Relaxed structures from a DFT study of the bcc Mo(110) / C40 TaSi2(0001) junction

They can include metastable forms and reference structures, such as a clean host or a free molecule. Learned potentials proposed many of the starting structures, and made any amorphous part.

The stack (55 Mo, 40 Si and 20 Ta atoms), relaxed in r2SCAN under constraints:
115
Lattice="8.2296 0 0 0.3032 9.4931 0 0 0 33" pbc="T T F"
Mo 1.51 0.432 6.5
Mo 4.53 1.294 6.5
Mo 7.55 2.158 6.5
Mo 2.341 3.021 6.5
Mo 5.361 3.884 6.5
Mo 0.152 4.747 6.5
Mo 3.172 5.61 6.5
Mo 6.192 6.473 6.5
Mo 0.982 7.336 6.5
Mo 4.003 8.199 6.5
Mo 7.023 9.062 6.5
Mo 0 0 8.714
Mo 3.02 0.863 8.714
Mo 6.04 1.726 8.714
Mo 0.831 2.589 8.714
Mo 3.851 3.452 8.714
Mo 6.871 4.315 8.714
Mo 1.662 5.178 8.714
Mo 4.682 6.041 8.714
Mo 7.702 6.904 8.714
Mo 2.493 7.767 8.714
Mo 5.513 8.63 8.714
Mo 1.511 0.436 10.932
Mo 4.531 1.297 10.936
Mo 7.555 2.142 10.934
Mo 2.336 3.034 10.933
Mo 5.361 3.879 10.935
Mo 0.151 4.742 10.93
Mo 3.167 5.614 10.935
Mo 6.191 6.468 10.923
Mo 0.983 7.336 10.934
Mo 4.004 8.203 10.924
Mo 7.028 9.058 10.935
Mo 3.035 0.888 13.122
Mo 0.832 2.589 13.137
Mo 6.856 4.291 13.12
Mo 4.667 6.051 13.127
Mo 7.699 6.898 13.133
Mo 2.492 7.774 13.136
Mo 5.526 8.617 13.128
Mo 6.038 1.71 13.17
Mo 3.856 3.467 13.163
Mo 1.644 5.191 13.156
Mo 0.322 9.48 13.163
Mo 1.652 0.52 15.308
Mo 2.349 3.105 15.344
Mo 8.238 4.659 15.291
Mo 6.189 6.456 15.278
Mo 4.004 8.213 15.279
Mo 4.586 1.27 15.358
Mo 7.55 2.078 15.354
Mo 5.302 3.902 15.358
Mo 3.097 5.693 15.422
Mo 0.982 7.331 15.422
Mo 7.097 8.98 15.42
Si 3.392 0.188 17.477
Si 6.507 4.92 17.465
Si 7.779 7.25 17.486
Si 2.392 7.345 17.505
Ta 0.601 0.186 17.725
Si 6.1 0.254 17.674
Si 2.11 2.427 17.695
Si 7.753 2.663 17.736
Ta 1.043 4.914 17.724
Si 3.77 4.85 17.656
Ta 5.087 7.301 17.705
Ta 4.944 2.559 17.758
Si 1.71 6.143 19.847
Ta 7.113 6.121 19.801
Ta 3.068 8.477 19.804
Si 1.526 1.342 19.881
Si 4.108 1.35 19.872
Ta 6.95 1.371 19.884
Ta 2.925 3.73 19.871
Si 0.124 3.764 19.886
Si 5.769 3.756 19.875
Si 4.302 6.093 19.85
Si 5.88 8.5 19.855
Si 8.47 8.455 19.852
Si 7.572 0.122 22.073
Si 2.154 0.21 22.066
Ta 4.864 0.169 22.07
Si 3.534 2.499 22.072
Ta 0.824 2.551 22.07
Si 6.343 2.608 22.075
Ta 5.013 4.936 22.07
Si 7.723 4.896 22.067
Si 2.306 4.978 22.069
Ta 0.976 7.297 22.068
Si 3.683 7.259 22.056
Si 6.497 7.337 22.056
Si 6.261 0.121 24.261
Ta 0.748 0.179 24.264
Si 3.465 0.236 24.261
Si 2.222 2.495 24.261
Ta 4.938 2.552 24.264
Si 7.655 2.61 24.261
Ta 0.899 4.926 24.264
Si 6.412 4.868 24.261
Si 3.616 4.983 24.261
Si 2.373 7.241 24.261
Ta 5.09 7.299 24.264
Si 7.807 7.356 24.261
Si 1.538 1.375 26.445
Si 4.148 1.356 26.445
Ta 6.958 1.366 26.44
Ta 2.919 3.739 26.44
Si 5.728 3.749 26.445
Si 8.339 3.729 26.445
Si 1.689 6.122 26.445
Si 4.3 6.102 26.445
Ta 7.11 6.112 26.44
Ta 3.07 8.485 26.44
Si 5.88 8.495 26.445
Si 8.491 8.476 26.445

The stack (55 Mo, 40 Si and 20 Ta atoms), relaxed in r2SCAN under constraints:
115
Lattice="8.2296 0 0 0.3032 9.4931 0 0 0 33" pbc="T T F"
Mo 1.51 0.432 6.5
Mo 4.53 1.294 6.5
Mo 7.55 2.158 6.5
Mo 2.341 3.021 6.5
Mo 5.361 3.884 6.5
Mo 0.152 4.747 6.5
Mo 3.172 5.61 6.5
Mo 6.192 6.473 6.5
Mo 0.982 7.336 6.5
Mo 4.003 8.199 6.5
Mo 7.023 9.062 6.5
Mo 0 0 8.714
Mo 3.02 0.863 8.714
Mo 6.04 1.726 8.714
Mo 0.831 2.589 8.714
Mo 3.851 3.452 8.714
Mo 6.871 4.315 8.714
Mo 1.662 5.178 8.714
Mo 4.682 6.041 8.714
Mo 7.702 6.904 8.714
Mo 2.493 7.767 8.714
Mo 5.513 8.63 8.714
Mo 1.509 0.429 10.935
Mo 4.529 1.291 10.931
Mo 7.545 2.163 10.935
Mo 2.34 3.017 10.924
Mo 5.361 3.884 10.934
Mo 0.153 4.752 10.924
Mo 3.177 5.606 10.935
Mo 6.193 6.478 10.931
Mo 0.983 7.34 10.936
Mo 4.007 8.185 10.934
Mo 7.018 9.077 10.934
Mo 3.005 0.838 13.122
Mo 0.817 2.6 13.128
Mo 3.85 3.445 13.135
Mo 6.872 4.322 13.136
Mo 1.675 5.167 13.128
Mo 7.717 6.928 13.122
Mo 5.513 8.63 13.138
Mo 0.004 0.015 13.167
Mo 6.022 1.739 13.159
Mo 4.7 6.028 13.16
Mo 2.489 7.751 13.167
Mo 4.386 1.207 15.299
Mo 2.338 3.006 15.279
Mo 0.153 4.763 15.28
Mo 6.333 6.562 15.303
Mo 3.999 8.117 15.349
Mo 7.028 9.146 15.35
Mo 1.453 0.454 15.359
Mo 7.476 2.241 15.422
Mo 5.36 3.884 15.423
Mo 3.245 5.528 15.421
Mo 1.04 7.314 15.36
Si 2.649 1.5 17.473
Si 3.935 3.83 17.494
Si 6.779 3.926 17.499
Si 8.068 6.259 17.474
Si 8.156 1.432 17.666
Ta 5.428 1.496 17.727
Ta 1.242 3.879 17.706
Si 2.559 6.329 17.666
Ta 5.288 6.261 17.725
Si 6.801 8.506 17.713
Si 4.215 8.745 17.718
Ta 1.394 8.628 17.759
Ta 3.266 2.702 19.803
Ta 7.45 5.057 19.804
Si 1.922 0.336 19.875
Si 4.505 0.344 19.885
Ta 7.309 0.313 19.878
Si 0.454 2.676 19.854
Si 6.093 2.724 19.85
Si 4.623 5.036 19.851
Si 2.032 5.084 19.853
Si 0.563 7.423 19.875
Ta 3.407 7.446 19.879
Si 6.21 7.415 19.885
Ta 1.166 1.516 22.071
Si 3.876 1.476 22.068
Si 6.688 1.56 22.072
Si 8.066 3.84 22.057
Si 2.65 3.918 22.057
Ta 5.358 3.879 22.069
Ta 1.32 6.243 22.071
Si 4.028 6.198 22.072
Si 6.84 6.283 22.068
Ta 5.51 8.626 22.072
Si 8.22 8.572 22.075
Si 2.799 8.68 22.075
Si 2.565 1.449 24.262
Ta 5.281 1.506 24.265
Si 7.998 1.564 24.262
Si 6.755 3.822 24.262
Ta 1.242 3.879 24.265
Si 3.959 3.937 24.262
Si 2.716 6.195 24.262
Ta 5.433 6.253 24.265
Si 8.15 6.31 24.262
Ta 1.394 8.626 24.265
Si 6.907 8.568 24.262
Si 4.111 8.683 24.262
Si 1.881 0.329 26.446
Si 4.491 0.31 26.446
Ta 7.301 0.319 26.441
Si 0.452 2.683 26.446
Ta 3.262 2.693 26.441
Si 6.071 2.703 26.446
Si 2.032 5.076 26.446
Si 4.643 5.056 26.446
Ta 7.453 5.066 26.441
Si 0.604 7.429 26.446
Ta 3.414 7.439 26.441
Si 6.223 7.449 26.446

The stack (55 Mo, 40 Si and 20 Ta atoms), relaxed in r2SCAN under constraints:
115
Lattice="8.2296 0 0 0.3032 9.4931 0 0 0 33" pbc="T T F"
Mo 1.51 0.432 6.5
Mo 4.53 1.294 6.5
Mo 7.55 2.158 6.5
Mo 2.341 3.021 6.5
Mo 5.361 3.884 6.5
Mo 0.152 4.747 6.5
Mo 3.172 5.61 6.5
Mo 6.192 6.473 6.5
Mo 0.982 7.336 6.5
Mo 4.003 8.199 6.5
Mo 7.023 9.062 6.5
Mo 0 0 8.714
Mo 3.02 0.863 8.714
Mo 6.04 1.726 8.714
Mo 0.831 2.589 8.714
Mo 3.851 3.452 8.714
Mo 6.871 4.315 8.714
Mo 1.662 5.178 8.714
Mo 4.682 6.041 8.714
Mo 7.702 6.904 8.714
Mo 2.493 7.767 8.714
Mo 5.513 8.63 8.714
Mo 1.515 0.417 10.934
Mo 4.526 1.309 10.933
Mo 7.55 2.154 10.936
Mo 2.34 3.016 10.931
Mo 5.356 3.888 10.935
Mo 0.151 4.742 10.924
Mo 3.172 5.609 10.933
Mo 6.193 6.477 10.923
Mo 0.988 7.331 10.935
Mo 4.004 8.203 10.931
Mo 7.024 9.065 10.935
Mo 3.021 0.865 13.137
Mo 0.816 2.565 13.121
Mo 6.858 4.328 13.128
Mo 1.661 5.172 13.135
Mo 4.684 6.049 13.135
Mo 7.716 6.894 13.127
Mo 5.527 8.656 13.121
Mo 6.044 1.742 13.167
Mo 3.833 3.466 13.16
Mo 2.511 7.755 13.159
Mo 8.53 9.478 13.166
Mo 1.507 0.35 15.348
Mo 4.535 1.378 15.35
Mo 2.199 2.933 15.301
Mo 8.38 4.732 15.279
Mo 6.195 6.489 15.28
Mo 4.146 8.288 15.299
Mo 7.494 2.181 15.358
Mo 5.287 3.967 15.421
Mo 3.172 5.611 15.422
Mo 1.057 7.253 15.422
Mo 7.082 9.042 15.359
Si 0.463 3.235 17.472
Si 1.753 5.567 17.497
Si 4.595 5.663 17.496
Si 5.882 7.995 17.471
Si 4.316 0.751 17.716
Si 1.73 0.988 17.711
Ta 3.243 3.233 17.724
Si 5.973 3.168 17.666
Ta 7.289 5.615 17.705
Ta 3.104 7.998 17.724
Si 0.376 8.065 17.663
Ta 7.136 0.868 17.758
Ta 1.082 4.438 19.803
Si 3.909 4.46 19.85
Si 2.439 6.772 19.849
Ta 5.266 6.793 19.803
Ta 5.125 2.049 19.878
Si 2.321 2.079 19.883
Si 7.968 2.072 19.873
Si 6.5 4.412 19.853
Si 8.078 6.82 19.852
Ta 1.224 9.183 19.876
Si 4.026 9.151 19.884
Si 6.609 9.158 19.873
Si 5.733 0.814 22.073
Si 0.312 0.923 22.073
Ta 3.023 0.869 22.07
Si 1.692 3.212 22.066
Si 4.504 3.297 22.071
Ta 7.212 3.252 22.069
Ta 3.174 5.616 22.067
Si 5.883 5.577 22.056
Si 0.466 5.655 22.055
Si 1.845 7.935 22.07
Si 4.657 8.019 22.066
Ta 7.366 7.979 22.069
Si 4.421 0.811 24.26
Si 1.625 0.926 24.26
Ta 7.138 0.869 24.263
Si 0.382 3.185 24.26
Ta 3.099 3.242 24.263
Si 5.815 3.3 24.26
Si 4.573 5.558 24.26
Ta 7.289 5.616 24.263
Si 1.776 5.673 24.26
Si 0.534 7.931 24.26
Ta 3.25 7.989 24.263
Si 5.967 8.046 24.26
Si 2.309 2.046 26.444
Ta 5.118 2.056 26.439
Si 7.928 2.065 26.444
Ta 1.079 4.429 26.439
Si 3.889 4.439 26.444
Si 6.499 4.419 26.444
Si 2.46 6.792 26.444
Ta 5.27 6.802 26.439
Si 8.079 6.812 26.444
Ta 1.231 9.175 26.439
Si 4.04 9.185 26.444
Si 6.651 9.166 26.444

The stack (54 Mo, 40 Si and 20 Ta atoms), relaxed in r2SCAN under constraints:
114
Lattice="8.2296 0 0 0.3032 9.4931 0 0 0 33" pbc="T T F"
Mo 1.51 0.432 6.5
Mo 4.53 1.294 6.5
Mo 7.55 2.158 6.5
Mo 2.341 3.021 6.5
Mo 5.361 3.884 6.5
Mo 0.152 4.747 6.5
Mo 3.172 5.61 6.5
Mo 6.192 6.473 6.5
Mo 0.982 7.336 6.5
Mo 4.003 8.199 6.5
Mo 7.023 9.062 6.5
Mo 0 0 8.714
Mo 3.02 0.863 8.714
Mo 6.04 1.726 8.714
Mo 0.831 2.589 8.714
Mo 3.851 3.452 8.714
Mo 6.871 4.315 8.714
Mo 1.662 5.178 8.714
Mo 4.682 6.041 8.714
Mo 7.702 6.904 8.714
Mo 2.493 7.767 8.714
Mo 5.513 8.63 8.714
Mo 1.51 0.431 10.934
Mo 7.541 2.147 10.919
Mo 2.328 3.025 10.925
Mo 5.356 3.883 10.934
Mo 0.151 4.737 10.926
Mo 3.172 5.619 10.926
Mo 6.197 6.473 10.934
Mo 0.996 7.331 10.925
Mo 4.012 8.209 10.919
Mo 4.517 1.298 10.952
Mo 7.036 9.058 10.951
Mo 0.788 2.551 13.133
Mo 3.804 3.467 13.129
Mo 6.864 4.285 13.104
Mo 1.662 5.178 13.138
Mo 4.689 6.071 13.105
Mo 7.749 6.889 13.129
Mo 2.536 7.805 13.133
Mo 2.986 0.873 13.161
Mo 6.014 1.703 13.169
Mo 5.539 8.653 13.168
Mo 0.337 9.483 13.161
Mo 7.398 2.033 15.333
Mo 2.134 3.023 15.33
Mo 5.275 3.929 15.268
Mo 8.345 4.718 15.315
Mo 3.208 5.637 15.317
Mo 6.28 6.427 15.267
Mo 1.188 7.332 15.331
Mo 4.153 8.322 15.332
Mo 4.332 1.445 15.387
Mo 7.22 8.91 15.387
Ta 1.506 0.429 17.404
Si 0.324 2.858 17.41
Si 2.993 7.495 17.409
Si 4.488 5.149 17.494
Si 7.058 5.2 17.491
Si 4.266 0.355 17.599
Si 6.975 0.503 17.6
Si 3.07 2.734 17.554
Ta 1.659 5.176 17.586
Si 0.244 7.615 17.551
Ta 5.742 2.768 17.722
Ta 5.803 7.582 17.721
Si 2.282 1.595 19.684
Si 0.872 3.99 19.74
Si 2.443 6.361 19.741
Si 1.033 8.755 19.683
Si 4.882 1.595 19.815
Ta 7.729 1.641 19.758
Ta 3.681 3.964 19.753
Si 6.532 4.021 19.783
Si 5.013 6.329 19.782
Ta 7.864 6.386 19.752
Ta 3.816 8.709 19.757
Si 6.663 8.756 19.814
Si 0.104 0.38 21.958
Ta 5.621 0.429 21.983
Si 2.908 0.478 21.958
Ta 1.585 2.797 21.953
Si 4.282 2.755 21.973
Si 7.106 2.852 21.973
Si 0.257 5.127 21.967
Si 3.058 5.224 21.967
Ta 5.772 5.175 21.978
Si 4.438 7.499 21.973
Ta 1.73 7.554 21.953
Si 7.263 7.596 21.973
Ta 1.506 0.429 24.163
Si 7.019 0.371 24.16
Si 4.223 0.486 24.16
Si 2.98 2.745 24.16
Ta 5.697 2.802 24.163
Si 0.184 2.86 24.16
Si 7.17 5.118 24.16
Ta 1.657 5.175 24.163
Si 4.374 5.233 24.16
Si 3.131 7.491 24.16
Ta 5.848 7.549 24.163
Si 0.335 7.606 24.16
Si 2.296 1.625 26.344
Si 4.907 1.606 26.344
Ta 7.716 1.616 26.339
Si 0.867 3.979 26.344
Ta 3.677 3.989 26.339
Si 6.487 3.999 26.344
Si 2.447 6.372 26.344
Si 5.058 6.352 26.344
Ta 7.868 6.362 26.339
Si 1.019 8.725 26.344
Ta 3.829 8.735 26.339
Si 6.638 8.745 26.344

One of the parted halves (55 Mo atoms), relaxed in r2SCAN with the first 22 atoms held:
55
Lattice="8.2296 0 0 0.3032 9.4931 0 0 0 33" pbc="T T F"
Mo 1.51 0.432 6.5
Mo 4.53 1.294 6.5
Mo 7.55 2.158 6.5
Mo 2.341 3.021 6.5
Mo 5.361 3.884 6.5
Mo 0.152 4.747 6.5
Mo 3.172 5.61 6.5
Mo 6.192 6.473 6.5
Mo 0.982 7.336 6.5
Mo 4.003 8.199 6.5
Mo 7.023 9.062 6.5
Mo 0 0 8.714
Mo 3.02 0.863 8.714
Mo 6.04 1.726 8.714
Mo 0.831 2.589 8.714
Mo 3.851 3.452 8.714
Mo 6.871 4.315 8.714
Mo 1.662 5.178 8.714
Mo 4.682 6.041 8.714
Mo 7.702 6.904 8.714
Mo 2.493 7.767 8.714
Mo 5.513 8.63 8.714
Mo 1.51 0.431 10.929
Mo 4.53 1.294 10.929
Mo 7.55 2.158 10.929
Mo 2.341 3.021 10.929
Mo 5.361 3.883 10.929
Mo 0.151 4.746 10.929
Mo 3.171 5.61 10.929
Mo 6.192 6.472 10.929
Mo 0.982 7.335 10.929
Mo 4.002 8.198 10.929
Mo 7.022 9.062 10.929
Mo 0 0 13.159
Mo 3.02 0.863 13.159
Mo 6.04 1.726 13.16
Mo 0.831 2.589 13.159
Mo 3.851 3.452 13.159
Mo 6.871 4.315 13.16
Mo 1.662 5.178 13.159
Mo 4.682 6.041 13.159
Mo 7.702 6.904 13.159
Mo 2.492 7.767 13.159
Mo 5.513 8.63 13.159
Mo 1.51 0.432 15.255
Mo 4.53 1.295 15.255
Mo 7.55 2.157 15.255
Mo 2.34 3.02 15.255
Mo 5.361 3.883 15.255
Mo 0.151 4.747 15.255
Mo 3.172 5.608 15.255
Mo 6.191 6.473 15.255
Mo 0.983 7.336 15.255
Mo 4.002 8.199 15.255
Mo 7.023 9.061 15.255

One of the parted halves (40 Si and 20 Ta atoms), relaxed in r2SCAN with the first 24 atoms held:
60
Lattice="8.2296 0 0 0.3032 9.4931 0 0 0 33" pbc="T T F"
Si 2.565 1.449 24.262
Ta 5.281 1.506 24.265
Si 7.998 1.564 24.262
Si 6.755 3.822 24.262
Ta 1.242 3.879 24.265
Si 3.959 3.937 24.262
Si 2.716 6.195 24.262
Ta 5.433 6.253 24.265
Si 8.15 6.31 24.262
Ta 1.394 8.626 24.265
Si 6.907 8.568 24.262
Si 4.111 8.683 24.262
Si 1.881 0.329 26.446
Si 4.491 0.31 26.446
Ta 7.301 0.319 26.441
Si 0.452 2.683 26.446
Ta 3.262 2.693 26.441
Si 6.071 2.703 26.446
Si 2.032 5.076 26.446
Si 4.643 5.056 26.446
Ta 7.453 5.066 26.441
Si 0.604 7.429 26.446
Ta 3.414 7.439 26.441
Si 6.223 7.449 26.446
Si 2.364 1.419 17.603
Si 7.958 1.44 17.558
Si 6.795 3.946 17.558
Si 4.159 3.966 17.603
Si 2.515 6.166 17.603
Si 8.109 6.185 17.557
Si 4.311 8.713 17.602
Si 6.946 8.694 17.557
Ta 5.268 1.543 17.789
Ta 1.254 3.843 17.79
Ta 5.42 6.29 17.789
Ta 1.406 8.589 17.79
Ta 3.262 2.693 19.824
Ta 3.414 7.439 19.824
Si 1.895 0.324 19.858
Si 4.48 0.315 19.858
Ta 7.301 0.319 19.879
Si 0.434 2.669 19.858
Si 6.089 2.716 19.857
Si 2.046 5.071 19.858
Si 4.631 5.061 19.858
Ta 7.453 5.066 19.879
Si 0.585 7.415 19.857
Si 6.24 7.462 19.857
Ta 1.164 1.495 22.071
Si 3.875 1.467 22.058
Si 6.679 1.561 22.069
Si 8.074 3.823 22.069
Si 2.649 3.918 22.057
Ta 5.36 3.89 22.071
Ta 1.315 6.241 22.071
Si 4.026 6.214 22.058
Si 6.831 6.308 22.069
Ta 5.512 8.637 22.072
Si 8.226 8.57 22.069
Si 2.801 8.665 22.058
